Relaxed surfaces of Ta2GeC (P63/mmc)

Miller indices refer to the conventional cell with roughly a = 3.2 Å, c = 12.3 Å. A slab's termination, or an adsorbate's site, needn't be the most stable one. Unless it was free, the lattice is the bulk crystal's, which may come from another functional.

A (0001) slab (2 C, 2 Ge and 4 Ta atoms), relaxed in r2SCAN with the first 3 atoms held:
8
Lattice="3.2565 0 0 -1.6283 2.8202 0 0 0 25.29" pbc="T T F"
Ge 0 1.88 11.682
Ta 1.628 0.94 13.608
C 0 0 14.761
Ta 0 1.88 7.495
C 0 0 8.586
Ta 1.628 0.94 9.764
Ta 0 1.88 15.913
Ge 1.628 0.94 18.125

A (10-10) slab (8 C, 8 Ge and 16 Ta atoms), relaxed in r2SCAN:
32
Lattice="3.2565 0 0 0 12.3155 0 0 0 27.1209" pbc="T T F"
Ge 1.628 3.079 7.427
Ta 0 1.256 8.57
Ta 0 4.902 8.57
C 1.628 0.021 9.279
C 1.628 6.137 9.279
Ge 0 3.079 10.347
Ta 0 7.193 10.31
Ta 0 11.281 10.31
Ge 1.628 9.237 10.967
Ta 1.628 1.207 11.277
Ta 1.628 4.95 11.277
C 0 0.019 12.176
C 0 6.139 12.176
Ta 1.628 7.328 13.075
Ta 1.628 11.145 13.075
Ge 1.628 3.079 13.165
Ta 0 1.171 14.046
Ta 0 4.987 14.046
Ge 0 9.237 13.956
C 1.628 6.177 14.945
C 1.628 12.296 14.945
Ta 0 7.365 15.844
Ta 0 11.108 15.844
Ge 0 3.079 16.154
Ta 1.628 1.035 16.811
Ta 1.628 5.123 16.811
Ge 1.628 9.237 16.774
C 0 6.179 17.842
C 0 12.295 17.842
Ta 1.628 7.414 18.551
Ta 1.628 11.06 18.551
Ge 0 9.237 19.694

A (10-12) slab (10 C, 10 Ge and 20 Ta atoms), relaxed in r2SCAN:
40
Lattice="3.2565 0 0 0 13.5457 0 0 0 27.8263" pbc="T T F"
Ta 0 3.612 7.634
Ge 0 1.105 7.857
C 1.628 4.39 8.725
Ta 1.628 12.581 8.673
C 0 11.174 8.811
Ge 0 7.594 9.027
Ta 1.628 9.781 9.295
Ta 1.628 2.494 10.001
Ta 0 5.044 10.048
Ge 1.628 0.067 10.953
Ta 0 11.483 11.116
C 0 3.186 11.303
C 1.628 10.015 11.421
Ge 1.628 6.439 11.68
Ta 0 8.563 11.751
Ta 0 1.392 12.597
Ta 1.628 3.877 12.617
Ta 1.628 10.301 13.588
Ge 0 12.436 13.578
C 1.628 2.075 13.913
C 0 8.848 13.913
Ge 0 5.261 14.249
Ta 1.628 7.395 14.239
Ta 1.628 0.274 15.209
Ta 0 2.759 15.229
Ta 0 9.134 16.075
Ge 1.628 11.257 16.146
C 1.628 7.682 16.405
C 0 0.965 16.523
Ta 0 6.214 16.711
Ge 1.628 4.084 16.874
Ta 1.628 1.657 17.825
Ta 0 12.653 17.778
Ta 1.628 7.916 18.531
Ge 0 10.103 18.8
C 0 6.523 19.015
C 1.628 13.307 19.101
Ta 1.628 5.115 19.154
Ge 0 3.046 19.969
Ta 0 0.539 20.193

A (10-11) slab (8 C, 8 Ge and 16 Ta atoms), relaxed in r2SCAN with the first 13 atoms held:
32
Lattice="3.2565 0 0 1.6283 12.6343 0 0 0 26.841" pbc="T T F"
C 3.257 4.743 11.373
Ge 1.628 1.532 11.602
Ta 1.628 12.08 12.089
Ta 1.628 5.658 12.547
C 3.257 10.746 12.747
Ta 3.257 3.199 12.948
Ta 1.628 9.412 13.406
Ge 3.257 7.325 13.893
C 1.628 4.114 14.122
Ge 3.257 0.903 14.351
Ta 3.257 11.45 14.838
Ta 3.257 5.028 15.296
C 1.628 10.116 15.496
Ta 3.257 4.402 7.705
Ge 3.256 1.985 8.379
C 1.629 5.407 8.606
Ta 1.628 0.089 9.532
Ta 3.257 6.209 9.847
C 1.629 11.367 9.891
Ta 1.629 3.74 10.213
Ta 3.257 10.122 10.691
Ge 1.629 8.008 10.976
Ta 1.629 2.565 15.757
Ta 3.257 8.747 16.103
Ge 1.629 6.697 16.595
C 3.256 3.452 16.934
Ge 1.629 0.316 17.315
Ta 1.628 10.776 17.524
Ta 1.627 4.491 17.903
C 3.257 9.502 18.283
Ta 1.628 8.136 18.707
Ge 3.256 6.081 19.368

A (20-21) slab (16 C, 16 Ge and 32 Ta atoms), relaxed in r2SCAN with the first 28 atoms held:
64
Lattice="3.2565 0 0 1.6283 24.7919 0 0 0 27.99" pbc="T T F"
Ta 1.628 16.673 11.653
Ge 1.628 2.31 11.901
C 3.257 11.594 12.018
Ge 1.628 20.878 12.134
Ta 1.628 6.515 12.382
Ta 3.257 0.29 12.616
C 3.257 17.712 12.718
Ta 1.628 10.341 12.82
Ta 3.257 4.116 13.054
Ge 1.628 14.546 13.302
C 3.257 23.829 13.419
Ge 3.257 8.321 13.535
Ta 1.628 18.751 13.783
Ta 3.257 12.526 14.017
C 1.628 5.155 14.119
Ta 1.628 22.577 14.221
Ta 3.257 16.352 14.455
Ge 3.257 1.99 14.703
C 1.628 11.273 14.819
Ge 3.257 20.557 14.936
Ta 3.257 6.194 15.184
Ta 3.257 24.762 15.418
C 1.628 17.391 15.52
Ta 3.257 10.02 15.622
Ta 1.628 3.796 15.856
Ge 3.257 14.225 16.104
C 1.628 23.509 16.22
Ge 1.628 8 16.337
Ta 3.257 4.699 7.739
Ge 1.628 15.227 7.733
C 1.628 5.819 8.5
Ge 3.257 2.355 8.643
Ta 3.257 13.238 8.585
Ta 3.257 16.962 9.018
C 1.628 11.931 9.135
Ta 3.257 6.745 9.654
C 1.628 18.121 9.859
Ta 1.628 0.612 10.022
Ta 3.257 10.774 10.053
Ta 1.628 4.334 10.274
Ge 3.257 14.886 10.535
C 1.628 24.084 10.54
Ge 1.628 8.687 10.552
Ta 3.257 19.023 11.029
C 3.257 5.436 11.328
Ta 1.628 12.888 11.252
Ta 3.257 22.936 11.468
Ta 3.257 18.465 16.552
Ta 1.628 12.162 16.762
C 3.257 4.791 16.959
Ta 3.257 22.218 16.979
Ta 1.628 16.097 17.204
Ge 1.628 1.742 17.694
C 3.257 11.026 17.704
Ge 1.628 20.24 17.693
Ta 1.628 5.913 17.82
Ta 1.628 24.394 18.16
Ta 1.628 9.706 18.253
C 3.257 17.011 18.36
Ge 3.257 7.692 19.071
C 3.257 23.216 19.056
Ta 1.628 18.168 19.202
Ta 1.628 21.905 19.629
Ge 3.257 19.915 20.478

A (20-23) slab (18 C, 18 Ge and 36 Ta atoms), relaxed in r2SCAN with the first 25 atoms held:
72
Lattice="3.2565 0 0 1.6283 26.0436 0 0 0 28.2775" pbc="T T F"
C 3.257 23.295 12.048
Ta 1.628 4.777 12.645
Ge 3.257 13.338 12.604
Ta 1.628 21.899 12.562
C 1.628 16.555 12.715
Ta 3.257 2.29 12.785
Ge 3.257 19.772 12.826
Ta 1.628 11.211 12.867
C 3.257 9.815 13.381
Ta 1.628 8.419 13.896
Ge 1.628 25.902 13.937
C 1.628 3.075 14.048
Ta 3.257 17.341 13.978
Ta 1.628 14.853 14.118
Ge 3.257 6.292 14.159
Ta 3.257 23.775 14.201
C 1.628 22.379 14.715
Ta 3.257 20.983 15.229
Ta 3.257 3.861 15.312
Ge 1.628 12.422 15.271
C 3.257 15.639 15.382
Ta 1.628 1.374 15.452
Ta 3.257 10.295 15.534
Ge 1.628 18.856 15.493
C 1.628 8.899 16.049
Ta 3.257 3.996 7.71
Ge 3.257 1.505 8.066
C 1.628 4.941 8.68
Ta 1.628 16.643 9.02
Ta 3.257 25.577 9.081
C 1.628 24.191 9.344
Ge 1.628 14.173 9.48
Ta 3.257 5.59 10.008
Ge 1.628 20.661 9.962
Ta 3.257 22.851 9.962
Ta 1.628 3.121 10.109
C 3.257 17.488 10.06
Ta 3.257 12.137 10.392
C 1.628 10.748 10.602
Ge 1.628 0.794 11.258
Ge 1.628 7.28 11.319
Ta 3.257 9.422 11.267
Ta 1.628 18.272 11.31
C 3.257 3.954 11.378
Ta 3.257 15.712 11.485
Ta 1.628 24.715 11.604
Ta 3.257 7.474 16.495
Ta 1.628 16.449 16.61
Ge 3.257 24.979 16.642
C 3.257 2.173 16.72
Ge 1.628 5.349 16.832
Ta 3.257 13.932 16.842
Ta 1.628 22.877 16.853
C 3.257 21.476 17.368
Ta 1.628 20.052 17.83
Ta 1.628 2.998 17.952
Ta 3.257 0.456 18.138
Ta 1.628 9.334 18.131
Ge 3.257 11.528 18.147
C 1.628 14.707 18.092
Ge 3.257 17.962 18.1
C 3.257 7.991 18.757
Ta 1.628 6.602 19.008
Ta 3.257 15.64 19.166
C 1.628 1.234 19.395
Ta 3.257 21.911 19.463
Ge 1.628 24.099 19.471
Ge 3.257 4.593 19.98
C 1.628 20.565 20.076
Ta 3.257 2.114 20.409
Ta 3.257 19.16 20.354
Ge 1.628 17.048 20.803

A (0001) slab (8 C, 8 Ge and 16 Ta atoms), relaxed in r2SCAN:
32
Lattice="3.2565 0 0 0 11.2809 0 0 0 27.2155" pbc="T T F"
Ge 0 7.834 7.266
Ge 1.628 10.104 7.296
Ta 1.628 6.604 9.34
Ta 1.628 0.909 9.373
Ta 0 3.749 9.373
Ta 0 9.396 9.513
C 0 0.027 10.545
C 1.628 2.83 10.476
C 0 5.634 10.475
C 1.628 8.405 10.576
Ta 0 1.901 11.668
Ta 1.628 4.702 11.668
Ta 0 7.478 11.716
Ta 1.628 10.346 11.736
Ge 1.628 0.934 13.594
Ge 0 3.755 13.601
Ge 1.628 6.574 13.621
Ge 0 9.396 13.615
Ta 0 1.838 15.499
Ta 1.628 4.705 15.48
Ta 0 7.542 15.548
Ta 1.628 10.342 15.548
C 1.628 2.765 16.639
C 0 5.667 16.671
C 1.628 8.47 16.739
C 0 11.274 16.74
Ta 0 3.755 17.703
Ta 1.628 6.549 17.843
Ta 0 9.39 17.843
Ta 1.628 0.963 17.875
Ge 0 2.194 19.949
Ge 1.628 4.464 19.92
